Relaxed surfaces of TbFe6Sn4 (R-3m)

Miller indices refer to the conventional cell with roughly a = 5.4 Å, c = 22.2 Å. A slab's termination, or an adsorbate's site, needn't be the most stable one. Unless it was free, the lattice is the bulk crystal's, which may come from another functional.

A (10-11) slab (36 Fe, 24 Sn and 6 Tb atoms, net moment 3 μB), relaxed in r2SCAN:
66
Lattice="5.4376 0 0 0 14.875 0 0 0 29.189" pbc="T T F"
Tb 2.719 8.959 7.789
Sn 0 11.772 8.143
Sn 2.719 4.828 8.343
Sn 2.719 0.028 8.677
Fe 2.719 11.959 8.675
Fe 0 4.819 8.827
Sn 0 7.801 9.038
Fe 1.295 2.788 9.531
Fe 4.143 2.788 9.531
Fe 1.436 10.251 9.903
Fe 4.002 10.251 9.903
Sn 0 0.51 10.208
Fe 1.407 13.059 10.402
Fe 4.03 13.059 10.402
Fe 1.254 5.818 10.611
Fe 4.183 5.818 10.611
Sn 2.719 8.055 10.852
Fe 0 3.381 11.508
Sn 2.719 3.859 11.618
Tb 2.719 0.927 11.892
Sn 0 11.338 11.912
Fe 2.719 10.529 12.003
Tb 0 8.469 12.356
Fe 0 13.837 12.643
Sn 2.719 13.009 12.834
Sn 0 5.645 13.044
Fe 2.719 6.2 13.049
Sn 0 1.386 13.579
Fe 1.456 3.678 14.051
Fe 3.981 3.678 14.051
Sn 2.719 8.823 14.06
Fe 1.266 11.213 14.345
Fe 4.172 11.213 14.345
Fe 1.266 14.081 14.844
Fe 4.172 14.081 14.844
Sn 2.719 1.596 15.129
Fe 1.456 6.741 15.138
Fe 3.981 6.741 15.138
Sn 0 9.033 15.61
Fe 2.719 4.219 16.14
Sn 0 4.774 16.145
Sn 2.719 12.285 16.355
Fe 0 11.457 16.546
Tb 0 1.95 16.833
Fe 2.719 14.765 17.186
Tb 2.719 9.492 17.297
Sn 0 13.956 17.277
Sn 2.719 6.56 17.571
Fe 0 7.038 17.681
Sn 2.719 2.364 18.337
Fe 1.254 4.602 18.578
Fe 4.183 4.602 18.578
Fe 1.407 12.235 18.787
Fe 4.03 12.235 18.787
Sn 0 9.909 18.981
Fe 1.436 0.168 19.286
Fe 4.002 0.168 19.286
Fe 1.295 7.631 19.658
Fe 4.143 7.631 19.658
Sn 0 2.619 20.151
Fe 0 5.6 20.362
Sn 2.719 10.391 20.512
Fe 2.719 13.335 20.514
Sn 2.719 5.591 20.846
Sn 0 13.522 21.046
Tb 2.719 1.46 21.4

A (10-11) slab (36 Fe, 24 Sn and 6 Tb atoms), relaxed in r2SCAN with the first 22 atoms held:
66
Lattice="5.4376 0 0 0 14.875 0 0 0 28.5915" pbc="T T F"
Tb 2.719 0.994 12.293
Tb 0 8.431 12.293
Sn 0 5.591 12.906
Fe 2.719 6.228 12.89
Sn 2.719 13.028 12.906
Fe 0 13.665 12.89
Sn 0 1.373 13.817
Sn 2.719 8.811 13.817
Fe 1.462 3.732 14.171
Fe 3.975 3.732 14.171
Fe 1.256 11.169 14.171
Fe 4.181 11.169 14.171
Fe 1.462 6.687 15.018
Fe 3.975 6.687 15.018
Fe 1.256 14.125 15.018
Fe 4.181 14.125 15.018
Sn 2.719 1.608 15.372
Sn 0 9.046 15.372
Fe 2.719 4.191 16.299
Sn 0 4.828 16.283
Fe 0 11.629 16.299
Sn 2.719 12.266 16.283
Tb 0 0.034 7.807
Tb 2.719 7.471 7.807
Sn 2.719 4.443 8.225
Sn 0 11.881 8.225
Fe 0 4.613 8.798
Fe 2.719 12.05 8.798
Sn 2.719 0.24 8.99
Sn 0 7.678 8.99
Fe 1.271 2.609 9.625
Fe 4.166 2.609 9.625
Fe 1.448 10.046 9.625
Fe 3.99 10.046 9.625
Fe 1.307 5.733 10.476
Fe 4.131 5.733 10.476
Fe 1.412 13.17 10.476
Fe 4.025 13.17 10.476
Sn 0 0.585 10.817
Sn 2.719 8.022 10.817
Fe 0 3.239 11.635
Fe 2.719 10.676 11.635
Sn 2.719 3.827 11.657
Sn 0 11.264 11.657
Tb 0 2.024 17.068
Tb 2.719 9.461 17.068
Sn 2.719 6.583 17.456
Fe 0 7.213 17.538
Sn 0 14.02 17.456
Fe 2.719 14.65 17.538
Sn 2.719 2.464 18.73
Fe 1.281 4.722 18.661
Fe 4.156 4.722 18.661
Sn 0 9.902 18.73
Fe 1.438 12.16 18.661
Fe 4 12.16 18.661
Fe 1.388 0.28 19.515
Fe 4.05 0.28 19.515
Fe 1.331 7.718 19.515
Fe 4.107 7.718 19.515
Sn 0 2.818 20.311
Sn 2.719 10.255 20.311
Fe 0 5.762 20.391
Fe 2.719 13.2 20.391
Sn 2.719 5.793 20.841
Sn 0 13.231 20.841

A (01-12) slab (36 Fe, 24 Sn and 6 Tb atoms), relaxed in r2SCAN:
66
Lattice="5.4376 0 0 0 15.8377 0 0 0 26.9476" pbc="T T F"
Sn 2.719 0.916 7.518
Sn 2.719 8.835 7.518
Sn 0 5.17 7.646
Sn 0 13.089 7.646
Fe 2.719 5.474 8.305
Fe 2.719 13.393 8.305
Fe 1.499 3.163 8.395
Fe 3.939 3.163 8.395
Fe 1.499 11.081 8.395
Fe 3.939 11.081 8.395
Tb 0 0.059 8.787
Tb 0 7.978 8.787
Fe 2.719 1.961 10.135
Fe 2.719 9.879 10.135
Fe 1.424 4.832 10.301
Fe 4.013 4.832 10.301
Fe 1.424 12.751 10.301
Fe 4.013 12.751 10.301
Sn 2.719 7.251 10.402
Sn 2.719 15.17 10.402
Sn 0 2.528 10.504
Sn 0 10.447 10.504
Sn 0 6.6 11.874
Sn 0 14.519 11.874
Fe 1.331 0.99 12.255
Fe 4.106 0.99 12.255
Sn 2.719 3.353 12.326
Fe 1.331 8.909 12.255
Fe 4.106 8.909 12.255
Sn 2.719 11.272 12.326
Fe 0 4.002 12.746
Fe 0 11.92 12.746
Tb 2.719 6.052 13.474
Tb 2.719 13.971 13.474
Fe 0 0.183 14.202
Fe 0 8.102 14.202
Sn 2.719 0.832 14.622
Sn 2.719 8.75 14.622
Fe 1.331 3.195 14.692
Fe 4.106 3.195 14.692
Fe 1.331 11.113 14.692
Fe 4.106 11.113 14.692
Sn 0 5.504 15.074
Sn 0 13.422 15.074
Sn 0 1.657 16.444
Sn 0 9.576 16.444
Sn 2.719 4.853 16.546
Sn 2.719 12.771 16.546
Fe 1.424 7.272 16.647
Fe 4.013 7.272 16.647
Fe 1.424 15.191 16.647
Fe 4.013 15.191 16.647
Fe 2.719 2.224 16.813
Fe 2.719 10.143 16.813
Tb 0 4.126 18.161
Tb 0 12.045 18.161
Fe 1.499 1.022 18.552
Fe 3.939 1.022 18.552
Fe 2.719 6.63 18.643
Fe 1.499 8.941 18.552
Fe 3.939 8.941 18.552
Fe 2.719 14.549 18.643
Sn 0 6.934 19.302
Sn 0 14.853 19.302
Sn 2.719 3.269 19.43
Sn 2.719 11.188 19.43

A (11-20) slab (48 Fe, 32 Sn and 8 Tb atoms), relaxed in r2SCAN:
88
Lattice="9.4181 0 0 -3.1394 14.5399 0 0 0 26.0492" pbc="T T F"
Fe 7.01 2.653 8.067
Fe 5.547 4.617 8.067
Fe 0.731 9.923 8.067
Fe -0.731 11.887 8.067
Sn 6.232 0.028 8.636
Sn 6.326 7.242 8.636
Sn -0.047 7.298 8.636
Sn 0.047 14.512 8.636
Sn 0.173 3.015 8.704
Sn 2.966 4.255 8.704
Sn 3.313 10.285 8.704
Sn 6.106 11.525 8.704
Tb 0 0 8.797
Tb 3.139 7.27 8.797
Fe 4.844 2.41 9.217
Fe 7.713 4.86 9.217
Fe -1.434 9.68 9.217
Fe 1.434 12.13 9.217
Fe 2.361 2.325 10.44
Fe 7.006 2.279 10.394
Fe 0.778 4.945 10.44
Fe 5.551 4.991 10.394
Fe 0.728 9.549 10.394
Fe 5.5 9.595 10.44
Fe 3.918 12.215 10.44
Fe -0.728 12.261 10.394
Tb 4.709 0 11.521
Fe 0.118 2.297 11.521
Fe 3.021 4.972 11.521
Tb -1.57 7.27 11.521
Fe 3.258 9.567 11.521
Fe 6.16 12.242 11.521
Sn 7.87 0.027 11.582
Sn 4.688 7.243 11.582
Sn 1.591 7.297 11.582
Sn -1.591 14.513 11.582
Sn 4.711 2.916 11.846
Sn 7.846 4.354 11.846
Sn -1.567 10.186 11.846
Sn 1.567 11.624 11.846
Fe 2.295 2.169 12.901
Fe 0.844 5.101 12.901
Fe 5.435 9.439 12.901
Fe 3.984 12.371 12.901
Fe 7.004 2.169 13.148
Fe 5.553 5.101 13.148
Fe 0.726 9.439 13.148
Fe -0.726 12.371 13.148
Sn 0.002 2.916 14.203
Sn 3.137 4.354 14.203
Sn 3.142 10.186 14.203
Sn 6.276 11.624 14.203
Tb 0 0 14.528
Sn 3.161 0.027 14.467
Fe 4.827 2.297 14.529
Fe 7.73 4.972 14.529
Sn -0.022 7.243 14.467
Tb 3.139 7.27 14.528
Sn 6.3 7.297 14.467
Fe -1.451 9.567 14.529
Fe 1.451 12.242 14.529
Sn 3.118 14.513 14.467
Fe 7.07 2.325 15.609
Fe 5.487 4.945 15.609
Fe 0.791 9.595 15.609
Fe -0.791 12.215 15.609
Fe 2.297 2.279 15.655
Fe 0.842 4.991 15.655
Fe 5.437 9.549 15.655
Fe 3.981 12.261 15.655
Fe 0.135 2.41 16.832
Fe 3.004 4.86 16.832
Fe 3.275 9.68 16.832
Fe 6.143 12.13 16.832
Tb 4.709 0 17.252
Sn 4.882 3.015 17.346
Sn 7.675 4.255 17.346
Tb -1.57 7.27 17.252
Sn -1.397 10.285 17.346
Sn 1.397 11.525 17.346
Sn 1.522 0.028 17.413
Sn 1.617 7.242 17.413
Sn 4.662 7.298 17.413
Sn 4.756 14.512 17.413
Fe 2.301 2.653 17.982
Fe 0.838 4.617 17.982
Fe 5.441 9.923 17.982
Fe 3.978 11.887 17.982

A (02-21) slab (36 Fe, 24 Sn and 6 Tb atoms, net moment 1.7 μB), relaxed in r2SCAN:
66
Lattice="5.4376 0 0 -2.7188 14.6244 0 0 0 28.6347" pbc="T T F"
Sn 0 14.55 7.503
Sn 2.719 4.003 7.827
Tb 2.719 6.993 8.245
Fe 0 4.296 8.433
Sn 2.719 9.984 8.368
Fe -1.348 12.251 8.675
Fe 1.348 12.251 8.675
Fe 0 9.381 8.825
Sn 2.719 14.52 8.933
Fe 1.297 2.224 9.159
Fe 4.141 2.224 9.159
Sn 0 6.824 9.636
Fe 1.297 4.475 10.478
Fe 4.141 4.475 10.478
Sn 0 11.232 10.759
Fe 2.719 11.491 10.822
Tb 0 14.193 10.75
Fe -1.445 8.99 10.88
Fe 1.445 8.99 10.88
Fe 0 1.565 11.17
Sn 2.719 2.402 11.428
Sn 2.719 6.693 11.388
Sn 2.719 13.823 12.385
Sn 0 3.594 12.838
Tb 0 6.512 12.941
Fe 2.719 4.501 12.979
Fe -1.48 11.556 13.049
Fe 1.48 11.556 13.049
Fe 2.719 9.046 13.104
Sn 0 9.399 13.291
Fe 1.404 1.32 13.522
Fe 4.034 1.32 13.522
Sn 0 13.605 14.014
Sn 2.719 6.563 14.62
Fe 1.404 4.224 15.112
Fe 4.034 4.224 15.112
Sn 2.719 10.769 15.344
Fe 0 11.122 15.53
Fe -1.238 8.612 15.585
Fe 1.238 8.612 15.585
Fe 2.719 1.042 15.655
Tb 2.719 13.655 15.694
Sn 0 1.949 15.797
Sn 0 6.345 16.25
Sn 2.719 3.141 17.206
Sn 0 13.475 17.247
Fe 0 3.979 17.465
Fe 0 8.677 17.813
Fe -1.274 11.177 17.755
Fe 1.274 11.177 17.755
Tb 2.719 5.975 17.884
Sn 2.719 8.935 17.875
Fe 1.297 1.068 18.157
Fe 4.141 1.068 18.157
Sn 2.719 13.343 18.999
Fe 1.297 3.319 19.476
Fe 4.141 3.319 19.476
Sn 0 5.647 19.702
Fe 2.719 10.786 19.809
Fe -1.371 7.917 19.96
Fe 1.371 7.917 19.96
Fe 0 1.247 20.202
Sn 0 10.183 20.266
Tb 0 13.174 20.39
Sn 2.719 1.54 20.807
Sn 2.719 5.618 21.132
